Relaxed point defects in PdHg (P4/mmm)

Each is one defect in a periodic cell, named by the atoms that it adds and removes. Nearby atoms may have rearranged, and its site needn't be the most stable one. Unless it was free, the lattice is the bulk crystal's, which may come from another functional.

One Pd vacancy (Hg24Pd23), relaxed in r2SCAN:
47
Lattice="6.0981 0 7.526 6.0981 3.0491 -7.526 -3.0491 9.1472 -3.763" pbc="T T T"
Pd 3.04 9.166 -7.564
Hg 4.603 4.548 -5.724
Hg 1.53 7.623 -5.656
Hg 4.566 7.632 -5.657
Hg 4.566 10.672 -5.663
Hg 7.643 10.701 -5.579
Pd 3.071 3.058 -3.794
Pd 6.096 3.051 -3.805
Pd 0.006 6.105 -3.757
Pd 3.057 6.104 -3.769
Pd 6.096 6.082 -3.798
Pd 9.148 6.077 -3.756
Pd 0.059 9.15 -3.762
Pd 3.071 9.148 -3.763
Pd 9.144 9.095 -3.756
Pd 6.101 9.151 -3.767
Hg 4.576 1.534 -1.899
Hg -1.525 4.574 -1.881
Hg 1.545 4.581 -1.884
Hg 4.571 4.578 -1.887
Hg 7.611 4.572 -1.897
Hg 1.537 7.624 -1.866
Hg 4.576 7.618 -1.876
Hg 7.603 7.615 -1.879
Hg -1.547 7.656 -1.949
Hg 4.571 10.662 -1.864
Hg 7.641 10.695 -1.947
Hg 1.506 1.501 -1.816
Hg 10.694 4.54 -1.814
Pd 3.046 3.045 0.004
Pd 6.076 3.048 0
Pd 9.088 3.047 -0.001
Pd 0.003 3.102 -0.007
Pd -0.001 6.119 -0.007
Pd 3.051 6.114 0.035
Pd 6.09 6.092 0.006
Pd 9.141 6.091 -0.006
Pd 3.051 9.145 0.042
Pd 6.076 9.139 0.031
Hg 1.505 1.495 1.816
Hg 4.581 1.524 1.9
Hg 1.525 4.574 1.881
Hg 4.581 4.564 1.894
Hg 7.617 4.573 1.893
Hg 4.544 7.649 1.961
Pd 3.049 0 3.763
Pd 6.107 3.03 3.801

One Hg vacancy (Hg23Pd24), relaxed in r2SCAN:
47
Lattice="6.0981 0 7.526 6.0981 3.0491 -7.526 -3.0491 9.1472 -3.763" pbc="T T T"
Pd 3.071 9.165 -7.535
Pd 6.104 12.179 -7.483
Hg 1.539 7.62 -5.659
Hg 4.774 4.577 -5.646
Hg 7.622 7.433 -5.641
Hg 4.591 7.621 -5.64
Hg 7.617 10.623 -5.641
Hg 1.524 10.669 -5.648
Hg 4.576 10.668 -5.618
Pd 3.062 3.057 -3.787
Pd -0.01 6.111 -3.771
Pd 3.066 6.092 -3.782
Pd 0.002 9.136 -3.808
Pd 6.108 9.134 -3.755
Pd 6.099 3.042 -3.727
Pd 6.096 6.109 -3.718
Pd 9.157 6.111 -3.719
Pd 3.032 9.154 -3.744
Hg 1.52 1.531 -1.866
Hg -1.519 4.622 -1.885
Hg 1.522 4.577 -1.908
Hg 4.574 4.576 -1.878
Hg 7.627 4.567 -1.897
Hg 1.507 7.624 -1.886
Hg 4.559 7.625 -1.867
Hg 7.631 7.626 -1.862
Hg -1.524 7.812 -1.885
Hg 7.635 10.681 -1.884
Pd 6.085 3.041 0.024
Pd -0.006 3.066 -0.043
Pd 3.048 3.056 -0.036
Pd 9.162 3.057 0.02
Pd 0 6.098 0
Pd 3.027 6.08 0.009
Pd 6.104 6.088 0.005
Pd 9.172 6.088 0.014
Pd 3.025 9.158 -0.014
Pd 6.092 9.157 -0.005
Hg 4.373 1.521 1.883
Hg 7.592 1.525 1.88
Hg 4.561 4.564 1.884
Hg 7.654 4.573 1.883
Hg 4.565 7.619 1.862
Pd 6.083 3.041 3.743
Pd 3.04 9.134 3.719
Pd 3.049 6.098 3.763
Hg 4.574 1.525 5.644
